Relaxed point defects in Ge4S9 (Pca21)

Each is one defect in a periodic cell, named by the atoms that it adds and removes. Nearby atoms may have rearranged, and its site needn't be the most stable one. Unless it was free, the lattice is the bulk crystal's, which may come from another functional.

Ge in place of one S atom (Ge33S71, charge -1, atomic moments summing to 0.6 μB), loosely relaxed in r2SCAN+rVV10:
104
Lattice="0 13.3863 0 0 6.6931 -11.7051 -17.0895 0 0" pbc="T T T"
Ge -11.037 11.271 -11.655
Ge -7.857 12.163 -11.652
Ge -7.768 18.822 -11.658
Ge -10.996 17.975 -11.647
S -4.398 14.672 -10.882
S -4.289 7.962 -10.841
S -12.89 12.135 -10.807
S -12.834 18.901 -10.797
S -14.574 8.836 -10.735
S -6.059 11.217 -10.734
S -5.983 18.008 -10.667
S -14.636 15.437 -10.639
S -0.884 8.438 -10.235
S -9.451 11.735 -10.155
S -0.957 14.615 -10.247
S -9.407 18.475 -10.168
S -3.654 6.284 -8.057
S -12.209 7.198 -8.069
S -3.662 12.939 -8.139
S -12.211 13.885 -8.086
S -3.111 16.411 -8.124
S -3.109 9.681 -8.047
S -11.681 10.44 -8.047
S -11.684 17.145 -8.048
S -6.754 7.943 -7.767
S -8.579 8.908 -7.761
S -0.014 11.217 -7.76
S -15.283 12.187 -7.814
S -6.775 14.642 -7.822
S -8.596 15.614 -7.775
S -0.039 4.553 -7.728
S -15.302 5.513 -7.742
Ge -11.483 5.552 -6.754
Ge -11.471 12.246 -6.771
Ge -2.935 14.602 -6.846
Ge -3.836 4.556 -6.664
Ge -2.939 7.909 -6.713
Ge -3.839 11.277 -6.666
Ge -12.4 8.879 -6.619
Ge -12.391 15.567 -6.635
S -0.825 14.465 -6.163
S -9.371 5.705 -6.087
S -9.358 12.394 -6.115
S -5.947 4.372 -6.001
S -0.833 7.736 -6.019
S -5.948 11.099 -5.994
S -14.506 9.087 -5.944
Ge -0.69 12.252 -5.874
Ge -9.242 14.617 -5.858
Ge -6.071 15.522 -5.87
S -14.49 15.754 -5.937
Ge -14.615 4.605 -5.798
Ge -0.713 5.509 -5.797
Ge -9.254 7.93 -5.843
Ge -6.067 8.862 -5.822
Ge -14.596 11.331 -5.845
S -12.733 12.151 -4.954
S -4.202 14.668 -5.027
S -2.531 4.626 -4.86
S -12.754 5.469 -4.941
S -4.213 8.044 -4.909
S -11.058 8.79 -4.85
S -2.492 11.381 -4.89
S -11.046 15.473 -4.864
S -16.164 11.93 -4.374
S -7.643 15.022 -4.366
S -16.201 5.097 -4.303
S -7.669 8.37 -4.345
S -5.384 2.867 -2.261
S -5.221 6.133 -2.275
Ge -0.455 9.194 -2.276
S -13.873 3.776 -2.233
S -13.429 7.244 -2.197
S -5.595 9.67 -2.213
S -4.732 12.84 -2.246
S -13.458 13.891 -2.235
S -1.99 7.426 -2.077
S -13.951 10.46 -2.148
S -1.748 1.207 -1.961
S -17.023 2.196 -1.95
S -8.54 4.506 -1.871
S -10.355 5.479 -1.894
S -8.488 11.131 -1.857
S -10.294 12.135 -1.901
Ge -5.54 1.062 -0.964
Ge -5.713 7.863 -0.957
Ge -4.779 4.488 -0.851
Ge -14.164 5.564 -0.926
Ge -14.135 12.26 -0.88
Ge -13.232 2.194 -0.806
S -2.058 10.529 -0.753
Ge -4.513 11.094 -0.772
Ge -13.3 8.886 -0.679
S -7.661 0.951 -0.319
S -2.638 4.389 -0.252
S -16.244 5.718 -0.313
Ge -16.444 8.025 -0.161
S -16.236 12.425 -0.175
S -11.136 2.342 -0.098
S -7.767 7.693 -0.108
Ge -2.427 8.384 -0.135
Ge -16.375 1.269 -0.002
Ge -2.475 2.16 -0.046
S -11.179 9.053 -0.025

S in place of one Ge atom (Ge31S73, charge +2), loosely relaxed in r2SCAN+rVV10:
104
Lattice="0 13.3863 0 0 6.6931 -11.7051 -17.0895 0 0" pbc="T T T"
Ge -16.409 14.482 -11.687
Ge -7.724 18.796 -11.617
Ge -10.827 17.686 -11.26
S -4.304 7.941 -10.875
S -4.328 14.644 -10.867
S -12.88 11.955 -10.842
S -14.523 8.443 -10.687
S -5.985 11.279 -10.749
S -5.853 17.987 -10.742
S -14.632 15.362 -10.623
S -0.887 8.215 -10.268
S -9.415 11.672 -10.224
S -0.925 14.911 -10.224
S -9.137 18.287 -9.96
S -12.627 18.074 -9.831
S -12.125 13.906 -8.291
S -11.6 17.322 -8.199
S -3.629 6.333 -8.141
S -3.092 9.738 -8.086
S -3.634 12.998 -8.109
S -3.074 16.432 -8.136
S -12.305 7.3 -8.02
S -11.721 10.483 -8.048
S -8.495 15.483 -8.012
S -6.662 14.549 -7.888
S -0.098 4.628 -7.819
S -15.387 5.647 -7.811
S -6.792 7.959 -7.809
S -8.606 8.947 -7.785
S -15.353 12.228 -7.804
S -0.087 11.266 -7.727
Ge -12.52 15.526 -6.867
Ge -3.86 4.616 -6.75
Ge -2.931 7.95 -6.778
Ge -11.501 12.311 -6.825
Ge -2.936 14.659 -6.801
Ge -11.511 5.736 -6.688
Ge -3.846 11.306 -6.676
Ge -12.427 8.992 -6.549
S -14.617 15.798 -6.318
S -6.001 4.424 -6.203
S -5.969 11.116 -6.055
S -9.438 12.467 -6.056
S -0.848 14.498 -6.061
Ge -9.235 14.686 -6.06
S -9.424 5.785 -6.029
S -0.836 7.768 -6.044
Ge -6.077 15.587 -5.967
Ge -14.699 4.652 -5.921
Ge -0.775 5.546 -5.858
Ge -6.07 8.885 -5.88
Ge -9.245 8.031 -5.837
S -14.495 9.197 -5.797
Ge -14.662 11.436 -5.825
Ge -0.749 12.28 -5.819
S -11.025 15.829 -5.268
S -12.826 5.376 -4.951
S -4.225 8.037 -4.987
S -12.81 12.4 -5.042
S -4.24 14.792 -5.012
S -2.589 4.676 -4.918
S -2.549 11.393 -4.865
S -11.053 8.864 -4.814
S -7.725 15.165 -4.508
S -16.256 5.019 -4.384
S -7.641 8.396 -4.36
S -16.218 11.926 -4.319
S -5.491 2.941 -2.252
S -4.88 6.208 -2.283
S -4.859 12.911 -2.307
S -14.009 3.592 -2.194
S -13.465 7.193 -2.183
S -5.505 9.653 -2.24
S -13.452 13.601 -2.085
S -17.009 2.143 -1.988
S -10.312 5.387 -1.966
S -1.749 7.785 -1.984
S -13.967 10.509 -1.968
S -1.717 14.51 -2.002
S -8.478 4.437 -1.934
S -17.017 8.752 -1.925
S -8.632 11.096 -1.733
S -10.444 12.055 -1.517
Ge -5.607 1.137 -0.959
Ge -5.621 7.839 -0.954
Ge -4.696 4.503 -0.859
Ge -14.165 5.447 -0.924
Ge -4.628 11.203 -0.891
Ge -13.215 2.077 -0.746
S -14.212 12.172 -0.749
Ge -13.207 8.751 -0.6
S -16.274 12.301 -0.611
S -2.555 4.29 -0.279
S -2.499 10.965 -0.305
S -7.694 0.928 -0.214
S -11.096 2.234 -0.176
S -16.258 5.564 -0.223
S -7.719 7.647 -0.243
Ge -16.396 1.178 -0.057
Ge -2.464 2.066 -0.078
Ge -2.463 8.732 -0.065
Ge -10.979 4.492 -0.021
Ge -7.809 5.426 -0.01
S -11.055 8.801 -0.043

S in place of one Ge atom (Ge31S73, charge -2), loosely relaxed in r2SCAN+rVV10:
104
Lattice="0 13.3863 0 0 6.6931 -11.7051 -17.0895 0 0" pbc="T T T"
Ge -11.004 17.76 -11.699
Ge -2.516 8.679 -11.441
S -4.29 14.672 -10.869
S -4.572 8.008 -10.78
S -12.834 12.229 -10.841
S -14.597 15.502 -10.783
S -6.01 17.92 -10.776
S -12.848 18.566 -10.785
S -6.041 11.417 -10.732
S -14.132 8.649 -10.274
S -9.448 11.973 -10.232
S -0.891 15.127 -10.248
S -9.392 18.202 -10.217
S -1.236 8.244 -9.811
S -3.506 6.241 -8.19
S -12.19 7.104 -8.128
S -3.006 9.827 -8.078
S -11.684 10.451 -8.13
S -12.152 13.869 -8.095
S -3.122 16.391 -8.063
S -3.733 13.006 -8
S -11.595 17.094 -8.021
S -17.085 4.572 -7.784
S -15.248 5.514 -7.795
S -6.751 8.028 -7.83
S -8.608 8.924 -7.779
S -0.074 11.25 -7.755
S -15.331 12.206 -7.799
S -6.725 14.645 -7.776
S -8.566 15.584 -7.767
Ge -2.853 7.948 -6.923
Ge -12.387 8.846 -6.75
Ge -11.462 12.204 -6.785
Ge -3.815 4.629 -6.69
Ge -11.443 5.526 -6.743
Ge -2.936 14.629 -6.72
Ge -3.867 11.27 -6.579
Ge -12.367 15.533 -6.63
S -9.333 5.696 -6.068
S -0.796 7.766 -6.083
S -14.487 9.044 -6.056
S -9.352 12.376 -6.093
S -0.82 14.45 -6.075
S -5.936 4.435 -6.03
S -14.486 15.733 -6.005
Ge -0.672 5.547 -5.866
Ge -9.24 7.921 -5.861
Ge -6.056 8.872 -5.864
S -5.978 11.105 -5.87
Ge -14.613 11.277 -5.882
Ge -9.235 14.6 -5.851
Ge -14.586 4.587 -5.849
Ge -0.705 12.222 -5.813
Ge -6.047 15.586 -5.837
S -4.176 7.973 -5.105
S -12.767 12.153 -4.996
S -2.486 4.68 -4.899
S -12.721 5.379 -4.934
S -11.078 8.773 -4.934
S -4.191 14.805 -4.898
S -2.524 11.443 -4.786
S -11.041 15.431 -4.844
S -16.176 5.085 -4.362
S -7.633 8.32 -4.375
S -16.168 11.763 -4.354
S -7.645 15.061 -4.361
S -0.332 1.522 -2.286
S -4.891 6.206 -2.271
S -13.619 7.071 -2.26
S -5.315 9.633 -2.307
S -13.809 10.378 -2.294
S -5.164 12.914 -2.269
S -5.657 2.992 -2.176
S -13.134 13.853 -2.058
S -14.055 3.572 -2.012
S -8.51 4.655 -1.953
S -10.318 5.655 -1.968
S -1.782 7.892 -1.977
S -17.018 8.798 -1.967
S -8.487 11.102 -1.945
S -10.329 12.036 -1.922
S -2.248 14.336 -1.753
Ge -5.567 7.879 -0.972
Ge -14.021 12.173 -0.956
Ge -5.776 1.181 -0.887
Ge -14.216 5.423 -0.863
Ge -13.26 8.763 -0.867
Ge -4.717 11.248 -0.879
Ge -4.712 4.505 -0.815
S -16.287 1.13 -0.641
Ge -13.185 2.112 -0.441
S -16.157 12.476 -0.373
S -10.946 2.492 -0.329
S -7.67 7.812 -0.278
S -2.584 11.1 -0.267
S -7.884 0.91 -0.214
S -2.627 4.242 -0.187
S -11.135 8.839 -0.207
S -16.296 5.654 -0.089
Ge -2.466 8.866 -0.063
Ge -10.997 4.678 -0.044
Ge -7.836 5.595 -0.013
Ge -16.391 7.878 -0.004
Ge -7.849 12.071 -0.016

S in place of one Ge atom (Ge31S73, charge +1, atomic moments summing to 0.6 μB), loosely relaxed in r2SCAN+rVV10:
104
Lattice="0 13.3863 0 0 6.6931 -11.7051 -17.0895 0 0" pbc="T T T"
Ge -10.994 11.265 -11.664
Ge -7.813 12.17 -11.689
Ge -16.409 14.452 -11.703
Ge -7.768 18.8 -11.63
Ge -10.901 17.695 -11.326
S -4.292 7.958 -10.868
S -4.327 14.634 -10.874
S -14.484 8.507 -10.78
S -12.894 12.079 -10.838
S -5.986 11.306 -10.74
S -5.904 17.969 -10.745
S -14.637 15.316 -10.643
S -0.857 8.266 -10.268
S -9.416 11.82 -10.18
S -0.928 14.902 -10.238
S -9.215 18.312 -10.003
S -12.692 18.018 -9.857
S -12.121 13.924 -8.288
S -3.622 6.311 -8.153
S -11.597 17.319 -8.215
S -12.315 7.302 -8.081
S -3.091 9.731 -8.085
S -11.713 10.497 -8.081
S -3.64 12.986 -8.1
S -3.092 16.414 -8.129
S -8.502 15.523 -7.998
S -6.675 14.576 -7.889
S -0.097 4.619 -7.822
S -15.39 5.642 -7.819
S -6.789 7.975 -7.84
S -8.597 8.972 -7.811
S -15.361 12.244 -7.791
S -0.091 11.272 -7.72
Ge -12.5 15.551 -6.865
Ge -2.928 7.932 -6.793
Ge -11.51 12.314 -6.835
Ge -2.945 14.645 -6.789
Ge -3.855 4.609 -6.744
Ge -11.521 5.742 -6.743
Ge -3.843 11.293 -6.669
Ge -12.432 8.99 -6.607
S -14.6 15.809 -6.322
S -5.99 4.426 -6.174
S -9.424 5.794 -6.097
S -9.436 12.478 -6.082
Ge -9.249 14.699 -6.054
S -0.839 7.753 -6.047
S -5.966 11.105 -6.046
S -0.862 14.486 -6.041
Ge -6.084 15.586 -5.957
Ge -14.69 4.656 -5.927
Ge -0.762 5.528 -5.857
Ge -9.25 8.032 -5.875
Ge -6.073 8.872 -5.898
S -14.497 9.193 -5.843
Ge -14.656 11.433 -5.821
Ge -0.743 12.266 -5.8
S -11.031 15.815 -5.234
S -12.812 5.401 -4.986
S -4.234 8.009 -5.007
S -12.805 12.392 -5.045
S -4.254 14.773 -5.003
S -2.581 4.664 -4.916
S -11.062 8.856 -4.862
S -2.552 11.381 -4.855
S -7.73 15.166 -4.502
S -16.248 5.009 -4.384
S -7.649 8.381 -4.388
S -16.213 11.913 -4.307
S -4.894 6.2 -2.287
S -5.455 9.646 -2.262
S -4.884 12.909 -2.284
S -5.507 2.938 -2.235
S -13.902 3.659 -2.235
S -13.51 7.184 -2.23
S -13.122 13.742 -2.184
S -16.961 1.9 -1.993
S -1.763 7.799 -1.994
S -1.749 14.426 -1.984
S -8.494 4.478 -1.89
S -10.32 5.441 -1.923
S -17.023 8.751 -1.928
S -14.021 10.519 -1.925
S -8.643 11.101 -1.75
S -10.46 12.076 -1.577
Ge -14.153 5.449 -0.951
Ge -5.611 7.847 -0.966
Ge -5.615 1.139 -0.934
Ge -4.7 4.502 -0.854
Ge -4.648 11.199 -0.874
Ge -13.127 2.069 -0.849
Ge -13.258 8.754 -0.672
S -14.258 12.004 -0.538
S -2.554 4.285 -0.302
S -16.263 5.543 -0.26
S -7.705 7.694 -0.253
S -2.519 10.971 -0.286
S -7.704 0.937 -0.202
Ge -2.432 2.056 -0.084
Ge -2.465 8.735 -0.069
S -11.098 8.811 -0.093
S -16.274 12.12 -0.066
Ge -16.345 1.034 -0.012
S -11.077 2.347 -0.028

S in place of one Ge atom (Ge31S73, charge -1, atomic moments summing to 0.7 μB), loosely relaxed in r2SCAN+rVV10:
104
Lattice="0 13.3863 0 0 6.6931 -11.7051 -17.0895 0 0" pbc="T T T"
Ge -2.543 8.78 -11.7
Ge -16.406 14.563 -11.679
Ge -11.051 17.826 -11.676
Ge -7.877 18.808 -11.663
S -4.323 14.656 -10.881
S -4.45 8.046 -10.778
S -6.044 11.404 -10.75
S -12.848 12.236 -10.812
S -14.606 15.468 -10.73
S -6.041 17.941 -10.732
S -12.909 18.604 -10.748
S -0.942 8.428 -10.289
S -14.16 8.589 -10.266
S -9.452 11.96 -10.21
S -0.916 15.096 -10.22
S -9.444 18.265 -10.181
S -3.575 6.23 -8.132
S -12.197 7.09 -8.11
S -3.007 9.691 -8.104
S -11.656 10.434 -8.111
S -3.611 12.946 -8.115
S -12.16 13.85 -8.066
S -3.106 16.356 -8.077
S -11.601 17.085 -8.005
S -17.074 4.529 -7.75
S -15.25 5.498 -7.753
S -6.758 7.907 -7.843
S -8.586 8.866 -7.821
S -17.084 11.236 -7.785
S -15.262 12.205 -7.788
S -6.749 14.626 -7.811
S -8.584 15.574 -7.775
Ge -2.871 7.884 -6.819
Ge -11.444 12.187 -6.762
Ge -2.911 14.573 -6.766
Ge -3.807 4.56 -6.674
Ge -11.436 5.516 -6.726
Ge -12.381 8.834 -6.738
Ge -3.795 11.24 -6.694
Ge -12.365 15.522 -6.61
S -9.321 5.684 -6.057
S -0.789 7.72 -6.065
S -5.922 11.061 -6.08
S -9.331 12.359 -6.092
S -0.808 14.422 -6.073
S -5.922 4.384 -6.014
S -14.478 9.035 -6.031
S -14.482 15.717 -5.976
Ge -9.236 7.913 -5.879
Ge -6.056 8.829 -5.913
Ge -14.577 11.269 -5.857
Ge -0.669 12.194 -5.857
Ge -9.238 14.584 -5.853
Ge -6.055 15.532 -5.868
Ge -14.571 4.569 -5.812
Ge -0.663 5.495 -5.831
S -4.194 7.984 -5.038
S -12.728 12.113 -4.955
S -4.209 14.68 -4.972
S -2.489 4.63 -4.882
S -12.711 5.379 -4.911
S -11.065 8.758 -4.932
S -2.491 11.334 -4.89
S -11.033 15.418 -4.831
S -7.637 8.386 -4.398
S -16.165 11.766 -4.362
S -7.638 15.038 -4.375
S -16.169 5.062 -4.326
S -0.279 1.725 -2.252
S -4.975 6.232 -2.313
S -5.371 9.676 -2.281
S -5.649 2.966 -2.199
S -13.617 7.105 -2.234
S -13.969 10.418 -2.216
S -5.1 12.946 -2.219
S -14.06 3.586 -1.979
S -1.789 7.914 -1.957
S -13.195 13.896 -2.043
S -8.539 4.652 -1.932
S -10.342 5.656 -1.94
S -17.032 8.833 -1.921
S -8.531 11.195 -1.906
S -10.365 12.15 -1.869
S -2.16 14.362 -1.939
Ge -5.612 7.896 -0.979
Ge -4.776 4.539 -0.872
Ge -14.065 12.231 -0.913
Ge -5.747 1.199 -0.847
Ge -14.221 5.451 -0.844
Ge -13.292 8.798 -0.829
Ge -4.74 11.251 -0.828
S -16.28 1.199 -0.562
Ge -13.172 2.142 -0.409
S -16.24 12.546 -0.37
S -10.951 2.484 -0.267
S -2.647 4.319 -0.344
S -7.704 7.817 -0.258
S -11.151 8.906 -0.236
S -2.614 11.091 -0.202
S -7.821 0.963 -0.091
S -16.314 5.647 -0.098
Ge -11.012 4.683 -0.014
Ge -7.855 5.599 -0.001
Ge -2.484 8.854 -0.036
